Relaxed crystal structures

YSi3 (Cmcm), relaxed in r2SCAN:
{"group": "Cmcm", "cell": {"a": 3.842, "b": 21.018, "c": 3.772}, "sites": [["Y", "4c", 0, 0.0859, 0.25], ["Si", "4c", 0, 0.4668, 0.25], ["Si", "4c", 0, 0.6933, 0.25], ["Si", "4c", 0, 0.8053, 0.25]]}

ScGe3 (Cmcm), relaxed in LDA:
{"group": "Cmcm", "cell": {"a": 3.813, "b": 19.317, "c": 3.786}, "sites": [["Sc", "4c", 0, 0.0793, 0.25], ["Ge", "4c", 0, 0.4568, 0.25], ["Ge", "4c", 0, 0.6855, 0.25], ["Ge", "4c", 0, 0.8141, 0.25]]}

ScSn3 (Cmcm), relaxed in r2SCAN:
{"group": "Cmcm", "cell": {"a": 4.289, "b": 21.336, "c": 4.317}, "sites": [["Sc", "4c", 0, 0.0759, 0.25], ["Sn", "4c", 0, 0.4531, 0.25], ["Sn", "4c", 0, 0.6813, 0.25], ["Sn", "4c", 0, 0.8184, 0.25]]}

YSn3 (Cmcm), relaxed in r2SCAN:
{"group": "Cmcm", "cell": {"a": 4.397, "b": 22.289, "c": 4.37}, "sites": [["Y", "4c", 0, 0.0785, 0.25], ["Sn", "4c", 0, 0.4558, 0.25], ["Sn", "4c", 0, 0.6845, 0.25], ["Sn", "4c", 0, 0.814, 0.25]]}
